Relaxed point defects in ScS2Ag (P3m1)

Each is one defect in a periodic cell, named by the atoms that it adds and removes. Nearby atoms may have rearranged, and its site needn't be the most stable one. Unless it was free, the lattice is the bulk crystal's, which may come from another functional.

Sc in place of one S atom (Ag12S23Sc13, charge +1, atomic moments summing to 1.3 μB), relaxed in r2SCAN:
48
Lattice="7.5598 0 -6.7503 -3.7799 6.547 -6.7503 3.7799 6.547 6.7503" pbc="T T T"
Ag 4.518 8.055 -11.296
Ag 1.424 5.74 -9.781
Ag 5.538 5.584 -9.681
S 3.752 4.37 -8.174
S 1.943 7.62 -8.174
S 5.607 7.647 -8.122
Sc 5.631 3.273 -6.766
Sc 7.541 6.625 -6.78
Sc 1.911 9.798 -6.774
Sc 1.911 3.231 -6.69
Sc 3.757 6.496 -6.706
Sc 0.048 6.559 -6.729
Sc 5.645 9.808 -6.69
S 3.812 2.138 -5.368
S 1.887 5.423 -5.35
S -1.882 5.469 -5.352
S 0.047 8.727 -5.4
S 3.761 8.714 -5.378
S 5.669 11.986 -5.382
S 5.718 5.422 -5.294
S 7.54 8.712 -5.342
Sc 7.54 4.17 -4.065
Ag 4.711 5.96 -3.132
Ag -0.241 8.181 -3.078
Ag 3.768 1.922 -2.952
Ag -0.001 2.244 -2.972
Ag 3.779 8.77 -2.953
Ag 2.098 12.18 -2.993
Ag 1.785 5.524 -2.938
Ag 7.664 8.831 -2.916
S 7.572 4.363 -1.493
S 0.014 10.793 -1.453
S 1.836 1.088 -1.383
S 3.752 4.31 -1.448
S -0.023 4.36 -1.418
S 5.68 7.626 -1.437
S 9.495 7.627 -1.395
S 1.883 7.652 -1.428
S 3.768 10.878 -1.396
Sc -0.012 12.893 -0.063
Sc 3.777 6.489 0.013
Sc 7.556 6.524 0.017
Sc 1.88 3.279 0.055
Sc 1.885 9.807 0.102
S 5.666 5.419 1.352
S 3.781 8.682 1.368
S 1.813 5.462 1.477
Ag 2.876 5.901 3.635

Sc in place of one S atom (Ag12S23Sc13, charge +3), loosely relaxed in r2SCAN:
48
Lattice="7.5598 0 -6.7503 -3.7799 6.547 -6.7503 3.7799 6.547 6.7503" pbc="T T T"
Ag 1.27 5.77 -9.787
Ag 5.615 6.072 -8.714
Ag 4.352 8.421 -8.681
S 1.866 7.603 -8.154
S 3.7 4.382 -8.14
Sc -0.023 6.442 -6.882
Sc 5.562 3.285 -6.727
Sc 3.576 6.416 -6.51
Sc 7.658 6.484 -6.529
Sc 5.654 9.981 -6.495
S 3.749 2.136 -5.4
S 5.629 5.462 -5.375
S -0.041 8.722 -5.404
S 3.747 8.705 -5.399
S 7.498 8.702 -5.353
S 5.67 12.137 -5.354
S 7.603 2.168 -5.342
S 1.685 5.382 -5.338
S -1.941 5.512 -5.313
Sc -1.875 7.665 -4.231
Ag 1.863 4.674 -3.053
Ag 0.83 9.218 -3.147
Ag 3.778 2.149 -2.988
Ag -0.013 2.202 -2.983
Ag 5.869 5.41 -2.954
Ag 3.658 8.368 -2.995
Ag 1.96 12.018 -3.026
Ag 7.453 8.906 -2.935
S 1.86 1.085 -1.501
S 7.636 4.301 -1.469
S 3.806 4.358 -1.5
S 5.634 7.615 -1.504
S 9.4 7.684 -1.482
S 3.695 10.815 -1.476
S -0.088 4.412 -1.432
S 1.769 7.599 -1.402
S -0.067 10.865 -1.378
Sc 1.861 3.348 -0.134
Sc 5.718 3.297 -0.076
Sc 11.264 6.562 -0.106
Sc 7.51 6.538 -0.034
Sc 3.775 6.568 -0.027
Sc 5.647 9.753 0.016
Sc 1.836 9.749 0.062
S 5.636 5.418 1.309
S 1.955 5.371 1.382
S 3.736 8.706 1.352
Ag 2.557 5.812 3.676

Sc in place of one S atom (Ag12S23Sc13, charge +5), relaxed in r2SCAN:
48
Lattice="7.5598 0 -6.7503 -3.7799 6.547 -6.7503 3.7799 6.547 6.7503" pbc="T T T"
Ag 5.636 4.413 -9.906
Ag 1.676 5.49 -9.647
S 3.774 4.505 -8.131
S 2.001 7.609 -8.126
Sc 0.038 6.473 -6.912
Sc 5.582 3.355 -6.73
Sc 2.01 9.855 -6.721
Sc 3.579 6.436 -6.386
Sc 5.678 10.057 -6.38
S 3.798 2.211 -5.36
S 7.661 2.158 -5.336
S 1.688 5.395 -5.292
S -1.92 5.547 -5.338
S 5.678 5.485 -5.331
S -0.056 8.657 -5.342
S 3.808 8.71 -5.325
S 7.538 8.713 -5.327
S 5.73 12.214 -5.289
Sc -1.881 7.64 -4.143
Ag 6.682 2.708 -3.149
Ag 0.888 9.243 -3.148
Ag 0.036 2.207 -2.941
Ag 3.769 2.181 -2.946
Ag 1.977 5.258 -2.897
Ag 5.846 5.513 -2.906
Ag 9.537 5.618 -2.896
Ag 3.73 8.539 -2.898
Ag 7.426 8.838 -2.898
Ag 1.858 12.027 -2.941
S 1.892 1.092 -1.485
S 9.426 7.73 -1.457
S 3.718 10.839 -1.456
S 3.876 4.347 -1.449
S 7.688 4.293 -1.384
S -0.034 4.481 -1.379
S 1.762 7.564 -1.386
S 5.668 7.634 -1.426
S -0.083 10.832 -1.372
Sc 1.929 3.342 -0.159
Sc 1.872 9.7 0.022
Sc 3.833 6.544 0.071
Sc 7.549 6.588 0.059
Sc 5.644 9.779 0.063
Sc 0.212 6.427 0.36
S 5.703 5.428 1.394
S 3.749 8.722 1.395
S 2.052 5.301 1.46
Sc 3.706 6.552 6.591

Sc in place of one S atom (Ag12S23Sc13, charge -1), relaxed in r2SCAN:
48
Lattice="7.5598 0 -6.7503 -3.7799 6.547 -6.7503 3.7799 6.547 6.7503" pbc="T T T"
Ag 1.97 7.092 -10.557
Ag 4.624 6.426 -10.178
S 3.895 4.25 -8.177
S 5.724 7.438 -8.14
S 1.845 7.497 -8.097
Sc 3.803 6.411 -6.779
Sc 5.679 9.612 -6.757
Sc 5.719 3.096 -6.74
Sc 0.055 6.391 -6.602
Sc 1.894 9.626 -6.639
Sc 7.504 12.753 -6.444
S 3.82 8.524 -5.358
S 7.601 8.568 -5.362
S 3.79 2.038 -5.343
S -1.777 5.2 -5.261
S 2.014 5.254 -5.35
S 5.779 5.313 -5.268
S 5.506 11.626 -5.284
S 0.154 8.511 -5.227
Ag 7.662 2.139 -4.829
Sc 7.737 4.675 -3.821
Ag -1.445 9.295 -3.334
Ag 4.485 5.843 -3.198
Ag 0.433 2.255 -2.998
Ag 1.415 5.51 -3.021
Ag 2.509 12.369 -2.998
Ag 3.462 2.128 -2.886
Ag 3.822 8.723 -2.938
Ag 7.793 8.709 -2.925
S 1.957 7.537 -1.482
S 5.768 7.478 -1.492
S 7.499 4.214 -1.386
S 0.023 10.748 -1.373
S 3.815 10.813 -1.43
S 0.115 4.192 -1.292
S 3.784 4.223 -1.345
S 9.509 7.424 -1.31
S 1.797 0.982 -1.133
Sc 0.073 6.5 -0.1
Sc 5.738 9.721 -0.078
Sc 3.865 6.482 -0.042
Sc 1.931 9.708 0.038
Sc 7.579 6.342 0.108
Sc 2.02 3.207 0.304
S 3.873 8.608 1.35
S 5.639 5.338 1.44
S 1.967 5.573 1.47
Ag 3.215 5.968 3.639

Sc in place of one S atom (Ag12S23Sc13, charge +2, atomic moments summing to 0.7 μB), relaxed in r2SCAN:
48
Lattice="7.5598 0 -6.7503 -3.7799 6.547 -6.7503 3.7799 6.547 6.7503" pbc="T T T"
Ag 4.614 8.115 -11.332
Ag 1.468 5.718 -9.773
Ag 5.568 5.565 -9.674
S 3.723 4.372 -8.193
S 1.929 7.633 -8.176
S 5.604 7.64 -8.144
Sc 5.566 3.278 -6.809
Sc 7.528 6.632 -6.78
Sc 1.894 3.254 -6.683
Sc 0.051 6.549 -6.721
Sc 3.743 6.516 -6.709
Sc 1.922 9.79 -6.748
Sc 5.644 9.79 -6.687
S 3.815 2.155 -5.368
S 0.033 8.727 -5.4
S 3.765 8.711 -5.363
S 5.672 11.983 -5.385
S 1.887 5.428 -5.333
S 5.708 5.398 -5.295
S -1.911 5.491 -5.348
S 7.549 8.708 -5.343
Sc 7.498 4.193 -3.999
Ag 4.694 5.998 -3.154
Ag -0.191 8.225 -3.053
Ag 3.779 1.916 -2.956
Ag -0.018 2.261 -2.956
Ag 2.112 12.112 -2.995
Ag 1.754 5.495 -2.922
Ag 3.768 8.799 -2.947
Ag 7.651 8.821 -2.92
S 3.767 4.33 -1.456
S 7.57 4.372 -1.479
S 1.841 1.071 -1.407
S -0.018 4.337 -1.373
S 1.882 7.639 -1.415
S 5.677 7.625 -1.435
S 9.477 7.62 -1.404
S 0.02 10.805 -1.449
S 3.766 10.88 -1.39
Sc 1.96 3.232 -0.058
Sc -0.03 12.9 -0.073
Sc 3.816 6.546 0.004
Sc 7.557 6.525 0.036
Sc 1.891 9.802 0.104
S 5.649 5.431 1.356
S 3.781 8.671 1.393
S 1.79 5.372 1.469
Ag 2.868 5.898 3.614

Sc in place of one S atom (Ag12S23Sc13, charge +4, atomic moments summing to 0.5 μB), loosely relaxed in r2SCAN:
48
Lattice="7.5598 0 -6.7503 -3.7799 6.547 -6.7503 3.7799 6.547 6.7503" pbc="T T T"
Ag 5.621 4.467 -9.857
Ag 1.657 5.524 -9.665
S 3.752 4.443 -8.133
S 1.953 7.623 -8.138
Sc 0.039 6.486 -6.858
Sc 5.601 3.327 -6.707
Sc 1.975 9.848 -6.7
Sc 3.636 6.471 -6.511
Sc 5.679 9.981 -6.51
S 5.668 5.488 -5.36
S 3.814 8.712 -5.356
S 7.531 8.7 -5.357
S 3.796 2.201 -5.346
S 7.647 2.15 -5.304
S 1.768 5.42 -5.317
S -1.908 5.533 -5.31
S -0.056 8.675 -5.31
S 5.71 12.122 -5.318
Sc -1.88 7.635 -4.014
Ag 6.728 2.695 -3.101
Ag 0.895 9.229 -3.122
Ag 0.026 2.211 -2.934
Ag 3.768 2.186 -2.936
Ag 1.961 5.24 -2.911
Ag 5.821 5.519 -2.934
Ag 9.575 5.603 -2.909
Ag 3.765 8.559 -2.929
Ag 7.436 8.821 -2.929
Ag 1.889 12.027 -2.933
S 1.89 1.09 -1.451
S 7.639 4.342 -1.387
S -0.024 4.429 -1.388
S 3.859 4.353 -1.434
S 1.822 7.582 -1.393
S 5.668 7.635 -1.421
S 9.425 7.71 -1.441
S 3.733 10.848 -1.435
S -0.047 10.861 -1.387
Sc 1.923 3.339 -0.106
Sc 11.269 6.546 -0.11
Sc 1.876 9.728 0.045
Sc 3.822 6.551 0.069
Sc 7.545 6.581 0.066
Sc 5.654 9.778 0.074
Sc 0.144 6.459 0.235
S 1.982 5.361 1.432
S 5.691 5.434 1.404
S 3.751 8.723 1.404

Sc in place of one Ag atom (Ag11S24Sc13, charge +2), loosely relaxed in r2SCAN:
48
Lattice="7.5598 0 -6.7503 -3.7799 6.547 -6.7503 3.7799 6.547 6.7503" pbc="T T T"
Ag 5.702 5.337 -9.731
Ag 1.842 5.372 -9.739
Sc 3.772 8.721 -9.559
S 1.953 7.677 -8.301
S 5.593 7.675 -8.307
S 3.775 4.398 -8.198
Sc 5.655 3.29 -6.766
Sc 7.548 13.073 -6.76
Sc 1.874 3.275 -6.736
Sc -0.058 6.514 -6.723
Sc 3.772 6.51 -6.63
Sc 1.863 9.846 -6.637
Sc 5.705 9.826 -6.64
S 3.791 2.195 -5.405
S 5.699 5.45 -5.411
S -1.915 5.453 -5.402
S 1.854 5.462 -5.405
S -0.014 8.701 -5.412
S 3.78 8.726 -5.386
S 7.565 8.688 -5.409
S 5.651 12.017 -5.413
S 7.56 2.179 -5.296
Ag -0.012 2.185 -2.997
Ag 3.638 2.225 -2.988
Ag 1.932 5.429 -2.979
Ag 5.621 5.549 -2.988
Ag 9.573 5.548 -2.99
Ag 0.112 8.736 -2.991
Ag 3.773 8.736 -2.956
Ag 7.57 8.8 -2.984
Ag 1.837 11.991 -2.977
S 7.561 4.275 -1.56
S 1.873 1.085 -1.46
S 3.805 4.348 -1.453
S 0.012 4.355 -1.461
S 1.882 7.62 -1.471
S 5.685 7.644 -1.474
S 9.444 7.647 -1.464
S 3.764 10.922 -1.473
S -0.029 10.892 -1.449
Sc 1.916 3.275 -0.01
Sc 0.057 6.511 0.03
Sc 3.795 6.553 0.009
Sc 7.559 6.608 0.025
Sc 1.895 9.804 0.016
S 1.901 5.433 1.345
S 5.698 5.476 1.344
S 3.781 8.723 1.335

Sc in place of one Ag atom (Ag11S24Sc13, charge +1, atomic moments summing to 0.7 μB), relaxed in r2SCAN:
48
Lattice="7.5598 0 -6.7503 -3.7799 6.547 -6.7503 3.7799 6.547 6.7503" pbc="T T T"
Ag 1.804 5.323 -9.736
Ag 5.709 5.311 -9.739
Sc 3.761 8.746 -9.532
S 1.928 7.63 -8.298
S 5.609 7.669 -8.278
S 3.775 4.392 -8.2
Sc 5.648 3.263 -6.758
Sc -0.001 6.571 -6.74
Sc 1.908 9.817 -6.746
Sc 7.558 13.077 -6.734
Sc 3.784 6.521 -6.647
Sc 5.693 9.834 -6.638
S 3.779 2.166 -5.427
S 5.698 5.437 -5.405
S -1.881 5.468 -5.405
S 1.869 5.453 -5.41
S -0.005 8.73 -5.4
S 3.778 8.717 -5.381
S 7.564 8.691 -5.401
S 5.652 12.021 -5.4
S 7.551 2.176 -5.298
Ag 0.001 2.196 -2.998
Ag 3.609 2.248 -3.017
Ag 1.931 5.422 -2.986
Ag 5.604 5.547 -2.985
Ag 0.103 8.762 -2.983
Ag 3.755 8.75 -2.957
Ag 7.585 8.807 -2.973
Ag 1.777 11.999 -2.98
S 1.881 1.091 -1.455
S 7.599 4.339 -1.546
S 3.788 4.35 -1.466
S 1.873 7.619 -1.459
S 5.676 7.642 -1.483
S 9.461 7.656 -1.453
S 3.744 10.913 -1.461
S 0.01 4.358 -1.449
S -0.024 10.896 -1.419
Sc 1.91 3.263 0.021
Sc 0.039 6.514 0.026
Sc 3.796 6.54 0.011
Sc 7.536 6.53 0.001
Sc 1.898 9.818 0.024
Sc 5.66 9.817 0.005
S 1.889 5.445 1.343
S 5.668 5.451 1.346
S 3.782 8.724 1.334
Ag 2.097 5.593 3.745
